Relaxed surfaces of IrTa8 (R-3)

Miller indices refer to the conventional cell with roughly a = 8.0 Å, c = 8.5 Å. A slab's termination, or an adsorbate's site, needn't be the most stable one. Unless it was free, the lattice is the bulk crystal's, which may come from another functional.

A (10-10) slab (4 Ir and 32 Ta atoms), relaxed in r2SCAN:
36
Lattice="8.0137 0 0 0 8.4672 0 0 0 21.8945" pbc="T T F"
Ta 3.976 0.029 7.536
Ta 6.667 0.942 7.544
Ta 1.356 1.885 7.527
Ta 6.646 3.76 7.495
Ta 6.696 6.595 7.508
Ta 1.351 7.505 7.494
Ta 1.31 4.725 7.555
Ta 4.054 5.581 7.55
Ir 4.001 2.817 7.746
Ta 2.64 0.91 9.814
Ta 5.345 1.881 9.776
Ta -0.001 2.839 9.779
Ta 2.683 3.749 9.786
Ta 5.4 4.739 9.804
Ir 0.012 5.647 9.782
Ta 2.669 6.579 9.765
Ta 5.324 7.53 9.772
Ta 8.004 8.435 9.785
Ta 6.621 0.906 12.09
Ta 1.324 1.896 12.108
Ta 4.007 2.806 12.115
Ta 6.675 3.763 12.119
Ta 1.367 4.735 12.081
Ta 4.016 5.677 12.109
Ta 6.696 6.582 12.122
Ta 1.337 7.533 12.13
Ir 3.995 8.465 12.113
Ir 0.006 2.828 14.149
Ta 7.966 0.064 14.344
Ta 2.697 0.919 14.339
Ta 5.374 1.884 14.4
Ta 2.651 3.759 14.367
Ta 5.354 4.703 14.351
Ta 0.031 5.615 14.358
Ta 2.656 6.607 14.401
Ta 5.325 7.517 14.387

A (10-10) slab with H added as an adsorbate (1 H, 4 Ir and 32 Ta atoms), relaxed in r2SCAN with the first 18 atoms held:
37
Lattice="8.0137 0 0 0 8.4672 0 0 0 21.8945" pbc="T T F"
Ta 6.646 3.76 6.245
Ta 1.351 7.505 6.244
Ta 3.976 0.029 6.286
Ta 6.667 0.942 6.294
Ta 1.356 1.885 6.277
Ta 1.31 4.725 6.305
Ta 4.054 5.581 6.3
Ta 6.696 6.595 6.258
Ir 4.001 2.817 6.496
Ta 5.345 1.881 8.526
Ta -0.001 2.839 8.529
Ta 2.683 3.749 8.536
Ir 0.012 5.647 8.532
Ta 2.669 6.579 8.515
Ta 5.324 7.53 8.522
Ta 8.004 8.435 8.535
Ta 2.64 0.91 8.564
Ta 5.4 4.739 8.554
Ta 6.629 0.907 10.846
Ta 1.359 4.733 10.824
Ta 1.33 1.9 10.856
Ta 4.008 2.803 10.87
Ta 6.673 3.766 10.874
Ta 4.006 5.677 10.865
Ta 6.688 6.582 10.872
Ta 1.336 7.535 10.888
Ir 3.999 8.466 10.858
Ir 0 2.834 12.902
Ta 8.004 0.086 13.105
Ta 2.74 0.917 13.099
Ta 2.613 3.756 13.122
Ta 5.302 4.669 13.106
Ta 8.005 5.609 13.128
Ta 5.33 7.509 13.133
Ta 5.408 1.883 13.153
Ta 2.643 6.607 13.155
H 7.075 7.121 14.143

A (10-10) slab with H added as an adsorbate (1 H, 4 Ir and 32 Ta atoms), relaxed in r2SCAN with the first 18 atoms held:
37
Lattice="8.0137 0 0 0 8.4672 0 0 0 21.8945" pbc="T T F"
Ta 6.646 3.76 6.245
Ta 1.351 7.505 6.244
Ta 3.976 0.029 6.286
Ta 6.667 0.942 6.294
Ta 1.356 1.885 6.277
Ta 1.31 4.725 6.305
Ta 4.054 5.581 6.3
Ta 6.696 6.595 6.258
Ir 4.001 2.817 6.496
Ta 5.345 1.881 8.526
Ta -0.001 2.839 8.529
Ta 2.683 3.749 8.536
Ir 0.012 5.647 8.532
Ta 2.669 6.579 8.515
Ta 5.324 7.53 8.522
Ta 8.004 8.435 8.535
Ta 2.64 0.91 8.564
Ta 5.4 4.739 8.554
Ta 6.623 0.908 10.843
Ta 1.361 4.726 10.836
Ta 1.318 1.888 10.857
Ta 4.013 2.8 10.873
Ta 6.677 3.759 10.863
Ta 4.01 5.672 10.87
Ta 6.691 6.58 10.872
Ta 1.336 7.524 10.878
Ir 3.997 8.466 10.859
Ir 7.99 2.819 12.903
Ta 8 0.067 13.101
Ta 2.72 0.895 13.088
Ta 2.606 3.698 13.111
Ta 5.323 4.707 13.136
Ta 0.022 5.606 13.108
Ta 5.333 7.529 13.12
Ta 5.386 1.896 13.166
Ta 2.662 6.582 13.187
H 4.416 6.158 14.219

A (10-10) slab with H added as an adsorbate (1 H, 4 Ir and 32 Ta atoms), relaxed in r2SCAN with the first 18 atoms held:
37
Lattice="8.0137 0 0 0 8.4672 0 0 0 21.8945" pbc="T T F"
Ta 6.646 3.76 6.245
Ta 1.351 7.505 6.244
Ta 3.976 0.029 6.286
Ta 6.667 0.942 6.294
Ta 1.356 1.885 6.277
Ta 1.31 4.725 6.305
Ta 4.054 5.581 6.3
Ta 6.696 6.595 6.258
Ir 4.001 2.817 6.496
Ta 5.345 1.881 8.526
Ta -0.001 2.839 8.529
Ta 2.683 3.749 8.536
Ir 0.012 5.647 8.532
Ta 2.669 6.579 8.515
Ta 5.324 7.53 8.522
Ta 8.004 8.435 8.535
Ta 2.64 0.91 8.564
Ta 5.4 4.739 8.554
Ta 6.623 0.911 10.849
Ta 1.357 4.733 10.829
Ir 3.998 0.004 10.869
Ta 1.323 1.9 10.85
Ta 4.003 2.805 10.876
Ta 6.674 3.769 10.871
Ta 4.01 5.68 10.859
Ta 6.69 6.591 10.872
Ta 1.339 7.534 10.881
Ir 0.032 2.84 12.903
Ta 7.979 0.072 13.095
Ta 2.711 0.925 13.126
Ta 2.631 3.75 13.135
Ta 5.33 4.726 13.102
Ta 8.008 5.611 13.123
Ta 2.636 6.582 13.138
Ta 5.42 1.941 13.15
Ta 5.346 7.527 13.172
H 3.63 7.965 14.195

A (2-1-13) slab (4 Ir and 32 Ta atoms), relaxed in r2SCAN:
36
Lattice="5.4196 0 0 -0.5051 12.5521 0 0 0 21.8611" pbc="T T F"
Ta 1.47 0.669 7.522
Ta 4.442 2.14 7.538
Ta 1.879 3.489 7.542
Ta 2.53 6.285 7.521
Ta -0.043 7.6 7.487
Ta 2.902 9.062 7.517
Ta 0.401 10.43 7.528
Ta 3.43 11.854 7.497
Ir 4.906 4.887 7.715
Ta 1.406 8.368 9.745
Ta 2.949 1.386 9.786
Ta 0.501 2.747 9.809
Ta 3.421 4.174 9.765
Ta 0.966 5.58 9.758
Ta 3.9 7.023 9.79
Ir 4.405 9.761 9.754
Ta 1.975 11.152 9.75
Ta 4.896 12.526 9.762
Ta 1.424 0.685 12.111
Ir 4.414 2.076 12.107
Ta 1.993 3.469 12.116
Ta 4.919 4.814 12.072
Ta 2.434 6.257 12.103
Ta -0.022 7.663 12.096
Ta 2.899 9.09 12.052
Ta 0.45 10.451 12.075
Ta 3.418 11.864 12.099
Ir 3.913 6.95 14.146
Ta 2.999 1.407 14.333
Ta 0.497 2.775 14.344
Ta 0.87 5.552 14.34
Ta 1.52 8.348 14.319
Ta 4.377 9.697 14.323
Ta 1.93 11.168 14.34
Ta 3.442 4.237 14.374
Ta 4.884 12.535 14.364

A (2-1-13) slab with H added as an adsorbate (1 H, 8 Ir and 64 Ta atoms), relaxed in r2SCAN with the first 36 atoms held:
73
Lattice="10.8392 0 0 -0.5051 12.5521 0 0 0 21.8611" pbc="T T F"
Ta -0.043 7.6 6.237
Ta 5.377 7.6 6.237
Ta 3.43 11.854 6.247
Ta 8.85 11.854 6.247
Ta 1.47 0.669 6.272
Ta 6.889 0.669 6.272
Ta 4.442 2.14 6.288
Ta 9.862 2.14 6.288
Ta 1.879 3.489 6.292
Ta 7.299 3.489 6.292
Ta 2.53 6.285 6.271
Ta 7.949 6.285 6.271
Ta 2.902 9.062 6.267
Ta 8.322 9.062 6.267
Ta 0.401 10.43 6.278
Ta 5.82 10.43 6.278
Ir 4.906 4.887 6.465
Ir 10.326 4.887 6.465
Ta 2.949 1.386 8.536
Ta 8.369 1.386 8.536
Ta 3.421 4.174 8.515
Ta 8.841 4.174 8.515
Ta 0.966 5.58 8.508
Ta 6.385 5.58 8.508
Ta 3.9 7.023 8.54
Ta 9.32 7.023 8.54
Ta 1.406 8.368 8.495
Ta 6.826 8.368 8.495
Ir 4.405 9.761 8.504
Ir 9.825 9.761 8.504
Ta 1.975 11.152 8.5
Ta 7.395 11.152 8.5
Ta 4.896 12.526 8.512
Ta 10.316 12.526 8.512
Ta 0.501 2.747 8.559
Ta 5.92 2.747 8.559
Ta 4.917 4.81 10.816
Ta 10.339 4.824 10.822
Ta -0.027 7.67 10.835
Ta 5.39 7.661 10.845
Ta 2.898 9.089 10.798
Ta 8.316 9.091 10.8
Ta 0.454 10.454 10.823
Ta 5.873 10.451 10.82
Ta 3.423 11.862 10.848
Ta 8.842 11.862 10.845
Ta 1.429 0.685 10.863
Ta 6.851 0.684 10.862
Ir 4.426 2.069 10.857
Ir 9.842 2.078 10.857
Ta 1.991 3.471 10.873
Ta 7.413 3.467 10.861
Ta 2.427 6.262 10.852
Ta 7.849 6.257 10.85
Ir 3.885 6.958 12.901
Ir 9.323 6.962 12.894
Ta 3.022 1.378 13.067
Ta 8.449 1.412 13.081
Ta 0.51 2.78 13.103
Ta 5.941 2.774 13.103
Ta 3.448 4.217 13.141
Ta 8.857 4.247 13.121
Ta 6.276 5.544 13.086
Ta 0.851 5.592 13.1
Ta 1.501 8.359 13.068
Ta 6.92 8.35 13.066
Ta 4.385 9.697 13.073
Ta 9.798 9.697 13.078
Ta 1.943 11.153 13.094
Ta 7.364 11.165 13.084
Ta 4.91 12.524 13.12
Ta 10.326 12.526 13.12
H 1.654 4.112 14.159

A (2-1-13) slab with H added as an adsorbate (1 H, 8 Ir and 64 Ta atoms), relaxed in r2SCAN with the first 36 atoms held:
73
Lattice="10.8392 0 0 -0.5051 12.5521 0 0 0 21.8611" pbc="T T F"
Ta -0.043 7.6 6.237
Ta 5.377 7.6 6.237
Ta 3.43 11.854 6.247
Ta 8.85 11.854 6.247
Ta 1.47 0.669 6.272
Ta 6.889 0.669 6.272
Ta 4.442 2.14 6.288
Ta 9.862 2.14 6.288
Ta 1.879 3.489 6.292
Ta 7.299 3.489 6.292
Ta 2.53 6.285 6.271
Ta 7.949 6.285 6.271
Ta 2.902 9.062 6.267
Ta 8.322 9.062 6.267
Ta 0.401 10.43 6.278
Ta 5.82 10.43 6.278
Ir 4.906 4.887 6.465
Ir 10.326 4.887 6.465
Ta 2.949 1.386 8.536
Ta 8.369 1.386 8.536
Ta 3.421 4.174 8.515
Ta 8.841 4.174 8.515
Ta 0.966 5.58 8.508
Ta 6.385 5.58 8.508
Ta 3.9 7.023 8.54
Ta 9.32 7.023 8.54
Ta 1.406 8.368 8.495
Ta 6.826 8.368 8.495
Ir 4.405 9.761 8.504
Ir 9.825 9.761 8.504
Ta 1.975 11.152 8.5
Ta 7.395 11.152 8.5
Ta 4.896 12.526 8.512
Ta 10.316 12.526 8.512
Ta 0.501 2.747 8.559
Ta 5.92 2.747 8.559
Ta 4.925 4.809 10.815
Ta 10.343 4.815 10.816
Ta 7.863 6.254 10.85
Ta -0.02 7.659 10.835
Ta 5.405 7.657 10.849
Ta 2.901 9.083 10.814
Ta 8.325 9.09 10.796
Ta 5.872 10.448 10.823
Ta 0.45 10.457 10.825
Ta 3.413 11.867 10.845
Ta 8.836 11.864 10.85
Ta 1.419 0.692 10.857
Ta 6.844 0.682 10.86
Ir 4.412 2.075 10.854
Ir 9.832 2.077 10.855
Ta 1.992 3.466 10.862
Ta 7.413 3.467 10.862
Ta 2.436 6.251 10.853
Ir 3.935 6.899 12.895
Ir 9.357 6.951 12.894
Ta 2.978 1.415 13.084
Ta 8.409 1.408 13.078
Ta 0.486 2.777 13.092
Ta 5.916 2.774 13.095
Ta 3.457 4.224 13.121
Ta 8.87 4.241 13.122
Ta 6.31 5.548 13.09
Ta 0.891 5.558 13.095
Ta 1.508 8.344 13.092
Ta 6.948 8.339 13.063
Ta 4.393 9.705 13.096
Ta 9.793 9.707 13.075
Ta 1.932 11.181 13.085
Ta 7.347 11.153 13.092
Ta 4.876 12.536 13.114
Ta 10.305 12.548 13.122
H 2.63 9.654 14.166
